Relaxed structures: bilayer TiTaS4

The layers stand free in vacuum.

One layer alone (4 S, 1 Ta and 1 Ti atoms), relaxed in r2SCAN+rVV10:
6
Lattice="3.3837 0 0 0 5.8717 0 0 0 25.92" pbc="T T F"
S 0 1.983 14.417
S 1.692 4.945 14.448
Ti 0 0.043 15.899
Ta 1.692 2.979 15.9
S 1.692 1.011 17.351
S 0 3.973 17.382
